Relaxed structures from a DFT study of cleavage through a sheet of Ge on Si sites in the (111) plane of Si (Fd-3m); 1.95 Ge per nm² or 1 per 4 primitive cells of the plane, neutral cell, cut between atomic planes 2.36 Å apart

They can include metastable forms, forms that only their symmetry keeps from distorting, and reference structures, such as a clean host or a free molecule. Many lattices were held, and may come from another functional. Learned potentials proposed many of the starting structures, and made any amorphous part.

A slab (1 Ge and 47 Si atoms), relaxed in r2SCAN with the first 16 atoms held:
48
Lattice="7.6933 0 0 3.8467 6.6626 0 0 0 29" pbc="T T F"
Si 0 0 12.532
Si 3.847 0 12.532
Si 1.923 3.331 12.532
Si 5.77 3.331 12.532
Si 1.923 1.11 13.317
Si 5.77 1.11 13.317
Si 3.847 4.442 13.317
Si 7.693 4.442 13.317
Si 1.923 1.11 15.672
Si 5.77 1.11 15.672
Si 3.847 4.442 15.672
Si 7.693 4.442 15.672
Si 3.847 2.221 16.458
Si 7.693 2.221 16.458
Si 5.77 5.552 16.458
Si 9.617 5.552 16.458
Si 3.847 1.139 5.853
Si 7.693 1.139 5.853
Si 1.923 0.014 6.338
Si 5.77 0.014 6.338
Si 5.77 4.5 7.119
Si 9.617 4.5 7.119
Si 3.847 3.111 7.169
Si 7.693 3.111 7.169
Si 5.77 5.479 9.337
Si 9.617 5.479 9.337
Si 3.847 2.282 9.402
Si 7.693 2.282 9.402
Si 3.847 6.651 10.077
Si 7.693 6.651 10.077
Si 1.923 3.314 10.25
Si 5.77 3.315 10.25
Si 5.77 5.567 18.74
Si 9.617 5.576 18.739
Si 3.846 2.233 18.911
Si 7.694 2.233 18.911
Si 9.617 3.409 19.642
Si 3.85 6.604 19.59
Si 7.69 6.604 19.59
Si 5.77 3.402 19.656
Si 3.847 5.773 21.824
Si 7.693 5.773 21.824
Si 5.77 4.375 21.878
Si 9.617 4.391 21.851
Si 5.77 2.189 22.65
Ge 1.923 2.186 22.686
Si 3.88 1.04 23.203
Si 7.66 1.04 23.203

A slab (1 Ge and 47 Si atoms), relaxed in r2SCAN with the first 16 atoms held:
48
Lattice="7.6933 0 0 3.8467 6.6626 0 0 0 29" pbc="T T F"
Si 3.844 0 12.532
Si 7.691 0 12.532
Si 5.767 3.331 12.532
Si 9.614 3.331 12.532
Si 1.921 1.11 13.317
Si 5.767 1.11 13.317
Si 3.844 4.442 13.317
Si 7.691 4.442 13.317
Si 1.921 1.11 15.672
Si 5.767 1.11 15.672
Si 3.844 4.442 15.672
Si 7.691 4.442 15.672
Si 3.844 2.221 16.458
Si 7.691 2.221 16.458
Si 5.767 5.552 16.458
Si 9.614 5.552 16.458
Si 7.691 1.146 5.848
Si 3.844 1.145 5.85
Si 1.92 0.022 6.337
Si 5.768 0.022 6.337
Si 5.767 4.506 7.119
Si 9.614 4.506 7.119
Si 3.844 3.115 7.168
Si 7.691 3.115 7.168
Si 5.767 5.482 9.337
Si 9.614 5.482 9.337
Si 3.844 2.284 9.403
Si 7.691 2.283 9.402
Si 3.844 6.653 10.077
Si 7.691 6.653 10.077
Si 1.92 3.317 10.25
Si 5.768 3.317 10.25
Si 3.844 2.23 18.811
Si 7.691 2.222 18.837
Si 5.76 5.55 18.811
Si 9.621 5.55 18.811
Si 3.844 0.001 19.555
Si 7.691 0.001 19.608
Si 5.767 3.334 19.605
Si 9.615 3.334 19.605
Si 3.844 0 21.96
Si 2.046 3.404 21.987
Si 5.642 3.404 21.987
Si 3.844 6.518 21.99
Si 1.88 1.134 22.315
Si 5.808 1.134 22.315
Si 7.691 4.395 22.316
Ge 3.844 4.44 23.272

A slab (1 Ge and 47 Si atoms), relaxed in r2SCAN with the first 16 atoms held:
48
Lattice="7.6933 0 0 3.8467 6.6626 0 0 0 29" pbc="T T F"
Si 3.845 0 12.532
Si 7.692 0 12.532
Si 5.769 3.331 12.532
Si 9.615 3.331 12.532
Si 1.922 1.11 13.317
Si 5.769 1.11 13.317
Si 3.845 4.442 13.317
Si 7.692 4.442 13.317
Si 1.922 1.11 15.672
Si 5.769 1.11 15.672
Si 3.845 4.442 15.672
Si 7.692 4.442 15.672
Si 3.845 2.221 16.458
Si 7.692 2.221 16.458
Si 5.769 5.552 16.458
Si 9.615 5.552 16.458
Si 3.845 1.137 5.851
Si 7.692 1.137 5.859
Si 1.923 0.012 6.343
Si 5.768 0.012 6.343
Si 5.768 4.497 7.118
Si 9.616 4.497 7.118
Si 3.845 3.108 7.168
Si 7.692 3.111 7.171
Si 5.767 5.48 9.336
Si 9.616 5.48 9.336
Si 3.845 2.28 9.402
Si 7.692 2.284 9.405
Si 7.692 6.649 10.077
Si 3.845 6.653 10.078
Si 1.924 3.316 10.25
Si 5.766 3.316 10.25
Si 3.845 2.322 18.819
Si 5.832 5.538 18.782
Si 9.551 5.538 18.782
Si 7.692 2.103 18.881
Si 3.845 0.117 19.578
Si 5.825 3.332 19.644
Si 9.558 3.332 19.644
Si 3.845 6.457 19.588
Ge 3.845 5.487 21.819
Si 3.845 0.518 21.915
Si 5.845 4.128 21.952
Si 9.539 4.128 21.952
Si 1.949 1.882 22.362
Si 5.742 1.882 22.362
Si 7.692 0.882 23.05
Si 7.692 5.095 23.077

A slab (1 Ge and 47 Si atoms, net moment 1.9 μB), relaxed in r2SCAN with the first 16 atoms held:
48
Lattice="7.6933 0 0 3.8467 6.6626 0 0 0 29" pbc="T T F"
Si 3.844 0 12.532
Si 7.691 0 12.532
Si 5.767 3.331 12.532
Si 9.614 3.331 12.532
Si 1.921 1.11 13.317
Si 5.767 1.11 13.317
Si 3.844 4.442 13.317
Si 7.691 4.442 13.317
Si 1.921 1.11 15.672
Si 5.767 1.11 15.672
Si 3.844 4.442 15.672
Si 7.691 4.442 15.672
Si 3.844 2.221 16.458
Si 7.691 2.221 16.458
Si 5.767 5.552 16.458
Si 9.614 5.552 16.458
Si 7.691 1.148 5.849
Si 3.844 1.148 5.851
Si 1.92 0.025 6.337
Si 5.768 0.025 6.337
Si 5.767 4.509 7.121
Si 9.614 4.509 7.121
Si 3.844 3.118 7.169
Si 7.691 3.118 7.169
Si 5.767 5.482 9.338
Si 9.614 5.482 9.338
Si 3.844 2.285 9.403
Si 7.691 2.284 9.402
Si 3.844 6.654 10.077
Si 7.691 6.654 10.078
Si 1.921 3.318 10.25
Si 5.768 3.318 10.25
Si 3.844 2.231 18.81
Si 7.691 2.222 18.833
Si 5.759 5.549 18.81
Si 9.622 5.549 18.81
Si 3.844 0.001 19.55
Si 5.765 3.334 19.603
Si 9.617 3.334 19.603
Si 11.537 6.661 19.605
Si 2.039 3.401 21.983
Si 5.649 3.401 21.983
Si 3.844 6.525 21.986
Si 7.691 6.662 21.951
Si 1.883 1.133 22.391
Si 5.805 1.133 22.391
Si 7.691 4.398 22.402
Ge 3.844 4.441 23.249

A slab (1 Ge and 47 Si atoms), relaxed in r2SCAN with the first 16 atoms held:
48
Lattice="7.6933 0 0 3.8467 6.6626 0 0 0 29" pbc="T T F"
Si 3.844 0 12.532
Si 7.691 0 12.532
Si 5.768 3.331 12.532
Si 9.614 3.331 12.532
Si 1.921 1.11 13.317
Si 5.768 1.11 13.317
Si 3.844 4.442 13.317
Si 7.691 4.442 13.317
Si 1.921 1.11 15.672
Si 5.768 1.11 15.672
Si 3.844 4.442 15.672
Si 7.691 4.442 15.672
Si 3.844 2.221 16.458
Si 7.691 2.221 16.458
Si 5.768 5.552 16.458
Si 9.614 5.552 16.458
Si 3.844 1.144 5.852
Si 7.691 1.144 5.853
Si 1.921 0.018 6.331
Si 5.768 0.018 6.331
Si 5.767 4.506 7.12
Si 9.615 4.506 7.12
Si 3.844 3.116 7.167
Si 7.691 3.117 7.167
Si 5.768 5.48 9.338
Si 9.614 5.48 9.338
Si 3.844 2.283 9.401
Si 7.691 2.283 9.401
Si 3.844 6.653 10.077
Si 7.691 6.652 10.076
Si 1.921 3.315 10.25
Si 5.768 3.315 10.25
Si 5.763 5.566 18.74
Si 9.619 5.566 18.74
Si 3.844 2.228 18.912
Si 7.691 2.237 18.909
Si 3.844 6.61 19.587
Si 7.691 6.597 19.582
Si 5.766 3.4 19.659
Si 9.616 3.4 19.659
Si 3.844 5.8 21.823
Si 7.691 5.771 21.814
Si 5.758 4.401 21.875
Si 9.624 4.401 21.875
Si 1.908 2.222 22.628
Si 5.781 2.222 22.628
Si 3.844 1.12 23.057
Ge 7.691 1.046 23.351

A periodic cell of the crystal with a sheet of the guest (GeSi47), relaxed in r2SCAN with its height free:
{"group": "P3m1", "cell": {"a": 7.693, "c": 18.862}, "sites": [["Ge", "1a", 0, 0, 0.0628], ["Si", "1a", 0, 0, 0.438], ["Si", "1a", 0, 0, 0.5629], ["Si", "1a", 0, 0, 0.936], ["Si", "1b", "1/3", "2/3", 0.2721], ["Si", "1b", "1/3", "2/3", 0.3968], ["Si", "1b", "1/3", "2/3", 0.7712], ["Si", "1b", "1/3", "2/3", 0.8961], ["Si", "1c", "2/3", "1/3", 0.1047], ["Si", "1c", "2/3", "1/3", 0.2297], ["Si", "1c", "2/3", "1/3", 0.6044], ["Si", "1c", "2/3", "1/3", 0.7291], ["Si", "3d", 0, 0.5, 0.5629], ["Si", "3d", 0.0001, 0.5, 0.063], ["Si", "3d", 0.0002, 0.5001, 0.9379], ["Si", "3d", 0.1667, 0.3333, 0.7295], ["Si", "3d", 0.1667, 0.3334, 0.6045], ["Si", "3d", 0.167, 0.3341, 0.23], ["Si", "3d", 0.1686, 0.3372, 0.1053], ["Si", "3d", 0.3333, 0.1666, 0.3963], ["Si", "3d", 0.3333, 0.1667, 0.2713], ["Si", "3d", 0.3338, 0.1669, 0.7709], ["Si", "3d", 0.334, 0.167, 0.8958], ["Si", "3d", 0.5001, 0.0002, 0.438]]}
